Relaxed structures: Fm-3m TiN(100) on Fm-3m AgCl(100)

8 cells of TiN(100) on 5 of AgCl(100), with [010] along [01-3]; the film is strained by +2.8% and +2.8% in the plane and −0.9% along its normal. The learned potential PET-MAD placed the film on the substrate, for up to three pairs of terminations. DFT then relaxed up to 6 Å on each side of the interface, with the rest of the substrate held and the rest of the film rigid, and the same atoms of each slab alone.

The interface (40 Ag, 40 Cl, 48 N and 48 Ti atoms), relaxed in r2SCAN+rVV10:
176
Lattice="3.8906 7.7811 0 -7.7811 3.8906 0 0 0 46.08" pbc="T T F"
Cl 0.009 0.025 6.608
Cl -3.882 3.916 6.608
Cl 0.009 3.916 6.608
Cl -3.882 7.806 6.608
Cl 0.009 7.806 6.608
Ag -1.936 1.965 6.818
Ag -5.827 5.856 6.818
Ag -1.936 5.856 6.818
Ag 1.954 5.856 6.818
Ag -1.936 9.746 6.818
Ag -7.759 3.911 9.387
Ag -3.868 3.911 9.387
Ag 0.022 3.911 9.387
Ag -3.868 7.801 9.387
Ag 0.022 7.801 9.387
Cl -1.923 1.969 9.516
Cl -5.814 5.86 9.516
Cl -1.923 5.86 9.516
Cl 1.968 5.86 9.516
Cl -1.923 9.75 9.516
Cl 0 0 12.236
Ag -1.945 1.945 12.236
Cl -3.891 3.891 12.236
Cl 0 3.891 12.236
Ag -5.836 5.836 12.236
Ag -1.945 5.836 12.236
Ag 1.945 5.836 12.236
Cl -3.891 7.781 12.236
Cl 0 7.781 12.236
Ag -1.945 9.726 12.236
Ag 0 0 14.987
Cl -1.945 1.945 14.987
Ag -3.891 3.891 14.987
Ag 0 3.891 14.987
Cl -5.836 5.836 14.987
Cl -1.945 5.836 14.987
Cl 1.945 5.836 14.987
Ag -3.891 7.781 14.987
Ag 0 7.781 14.987
Cl -1.945 9.726 14.987
Cl 0 0 17.738
Ag -1.945 1.945 17.738
Cl -3.891 3.891 17.738
Cl 0 3.891 17.738
Ag -5.836 5.836 17.738
Ag -1.945 5.836 17.738
Ag 1.945 5.836 17.738
Cl -3.891 7.781 17.738
Cl 0 7.781 17.738
Ag -1.945 9.726 17.738
Ag 0 0 20.489
Cl -1.945 1.945 20.489
Ag -3.891 3.891 20.489
Ag 0 3.891 20.489
Cl -5.836 5.836 20.489
Cl -1.945 5.836 20.489
Cl 1.945 5.836 20.489
Ag -3.891 7.781 20.489
Ag 0 7.781 20.489
Cl -1.945 9.726 20.489
Cl -0.369 4.495 23.234
Cl -4.729 7.47 23.185
Cl 0.792 8.117 23.192
Cl -3.521 11.104 23.225
Ag -1.508 2.273 23.25
Cl -3.901 3.918 23.282
Ag -6.39 5.594 23.255
Ag 1.949 5.86 23.349
Ag -2.261 6.389 23.441
Ag -1.701 9.156 23.438
Ag -0.645 0.641 25.491
Ag 0.495 3.279 25.522
Ag -0.694 7.339 25.508
Ag -3.261 8.213 25.515
Ag -3.987 3.902 25.859
Cl 1.854 5.86 26.309
Cl -1.455 4.73 26.423
Cl -4.984 6.401 26.402
Cl 0.961 9.212 26.406
Cl -2.608 10.848 26.419
Ti 1.864 5.857 28.838
N 0.874 3.878 28.889
Ti -1.086 4.868 28.923
N -2.999 5.867 28.933
Ti -4.939 6.795 28.93
N -0.108 6.845 28.885
N 2.858 7.832 28.89
N -3.941 8.757 28.885
Ti 0.893 8.811 28.929
N -1.048 9.734 28.933
Ti -2.966 10.729 28.924
Ti -0.077 1.964 29.021
N -2.011 2.935 28.96
Ti -3.971 3.911 29.001
N -5.928 4.886 28.957
Ti -2.022 7.8 28.999
N 1.866 5.856 30.912
N -0.078 1.965 30.963
Ti -2.071 2.962 31.01
N -3.97 3.91 30.972
Ti 0.933 3.994 30.971
Ti -5.868 4.858 31.009
N -1.049 4.885 30.951
Ti -3.023 5.809 31
N -4.945 6.831 30.952
Ti 0.004 6.789 30.968
Ti 2.798 7.717 30.972
N -2.024 7.801 30.95
Ti -4.053 8.814 30.967
N 0.896 8.771 30.952
Ti -1.024 9.793 31
N -2.999 10.716 30.951
Ti -1.057 4.884 33.05
Ti 1.866 5.855 33.042
Ti -4.94 6.824 33.05
Ti -2.992 10.718 33.05
Ti -0.078 1.965 33.067
N -2.01 2.932 33.093
Ti -3.97 3.911 33.054
N 0.887 3.899 33.074
N -5.929 4.889 33.093
N -2.99 5.87 33.089
N -0.092 6.835 33.072
Ti -2.024 7.801 33.062
N 2.845 7.813 33.074
N -3.957 8.767 33.072
Ti 0.892 8.778 33.05
N -1.059 9.732 33.089
N -0.077 1.965 35.141
N -3.968 3.911 35.141
N -1.05 4.883 35.141
N 1.868 5.856 35.141
N -4.94 6.829 35.141
N -2.022 7.801 35.141
N 0.895 8.774 35.141
N -2.995 10.719 35.141
Ti -2.026 2.938 35.165
Ti 0.892 3.91 35.165
Ti -5.917 4.883 35.165
Ti -2.999 5.856 35.165
Ti -0.081 6.828 35.165
Ti 2.837 7.801 35.165
Ti -3.971 8.774 35.165
Ti -1.053 9.746 35.165
Ti -0.079 1.964 37.229
N -2.023 2.937 37.249
Ti -3.969 3.909 37.229
N 0.895 3.91 37.249
N -5.913 4.882 37.249
Ti -1.052 4.882 37.229
N -2.996 5.855 37.249
Ti 1.867 5.854 37.229
Ti -4.942 6.827 37.229
N -0.078 6.828 37.249
Ti -2.024 7.8 37.229
N 2.84 7.8 37.249
N -3.968 8.773 37.249
Ti 0.894 8.772 37.229
N -1.05 9.746 37.249
Ti -2.997 10.717 37.229
Ti -2.022 2.936 39.203
Ti 0.896 3.909 39.203
Ti -5.913 4.881 39.203
Ti -2.995 5.854 39.203
Ti -0.077 6.826 39.203
Ti 2.841 7.799 39.203
Ti -3.967 8.772 39.203
Ti -1.05 9.744 39.203
N -0.075 1.966 39.36
N -3.966 3.911 39.36
N -1.048 4.884 39.36
N 1.87 5.856 39.36
N -4.938 6.829 39.36
N -2.02 7.802 39.36
N 0.898 8.775 39.36
N -2.993 10.72 39.36

The strained slab of Fm-3m TiN(100) alone (48 N and 48 Ti atoms), relaxed in r2SCAN+rVV10:
96
Lattice="3.8906 7.7811 0 -7.7811 3.8906 0 0 0 24" pbc="T T F"
N -2.038 2.927 6.757
N 0.902 3.907 6.757
N -5.913 4.897 6.757
N -3.017 5.862 6.757
N -0.077 6.842 6.756
N 2.819 7.808 6.757
N -3.983 8.763 6.756
N -1.044 9.743 6.756
Ti -0.084 1.967 6.903
Ti -3.976 3.913 6.905
Ti -1.057 4.885 6.887
Ti 1.861 5.857 6.905
Ti -4.947 6.831 6.919
Ti -2.03 7.803 6.903
Ti 0.887 8.775 6.919
Ti -3.003 10.72 6.887
N -0.085 1.967 8.858
Ti -1.993 3.004 8.897
N -3.975 3.912 8.856
Ti 0.819 3.94 8.897
Ti -5.958 4.821 8.897
N -1.057 4.885 8.856
Ti -2.935 5.828 8.897
N 1.861 5.858 8.856
N -4.948 6.83 8.854
Ti -0.122 6.766 8.897
N -2.03 7.803 8.858
Ti 2.902 7.775 8.897
Ti -3.938 8.84 8.897
N 0.888 8.775 8.854
Ti -1.125 9.778 8.897
N -3.003 10.721 8.856
Ti -0.084 1.967 10.941
Ti -3.975 3.913 10.945
Ti -1.057 4.885 10.936
Ti 1.861 5.857 10.945
Ti -2.03 7.803 10.941
Ti -3.002 10.72 10.936
N -2.038 2.929 10.979
N 0.9 3.909 10.979
N -5.913 4.895 10.979
N -3.015 5.861 10.979
Ti -4.947 6.831 10.956
N -0.077 6.84 10.979
N 2.821 7.806 10.979
N -3.983 8.765 10.979
Ti 0.888 8.775 10.956
N -1.045 9.745 10.979
N -0.082 1.967 13.034
N -3.973 3.912 13.034
N -1.055 4.885 13.034
N 1.863 5.858 13.034
N -4.946 6.83 13.034
N -2.028 7.803 13.034
N 0.89 8.775 13.034
N -3 10.721 13.034
Ti -2.031 2.94 13.058
Ti 0.887 3.912 13.058
Ti -5.922 4.885 13.058
Ti -3.004 5.857 13.058
Ti -0.086 6.83 13.058
Ti 2.832 7.803 13.058
Ti -3.977 8.775 13.058
Ti -1.059 9.748 13.058
Ti -0.084 1.965 15.122
N -2.028 2.939 15.142
Ti -3.975 3.911 15.122
N 0.89 3.912 15.142
N -5.919 4.884 15.142
Ti -1.057 4.883 15.122
N -3.001 5.857 15.142
Ti 1.861 5.856 15.122
Ti -4.947 6.829 15.122
N -0.083 6.83 15.142
Ti -2.029 7.801 15.122
N 2.835 7.802 15.142
N -3.974 8.775 15.142
Ti 0.889 8.774 15.122
N -1.056 9.747 15.142
Ti -3.002 10.719 15.122
Ti -2.027 2.938 17.097
Ti 0.89 3.91 17.097
Ti -5.918 4.883 17.097
Ti -3 5.856 17.097
Ti -0.082 6.828 17.097
Ti 2.836 7.801 17.097
Ti -3.973 8.774 17.097
Ti -1.055 9.746 17.097
N -0.08 1.968 17.253
N -3.971 3.913 17.253
N -1.053 4.886 17.253
N 1.865 5.858 17.253
N -4.944 6.831 17.253
N -2.026 7.804 17.253
N 0.892 8.776 17.253
N -2.998 10.722 17.253
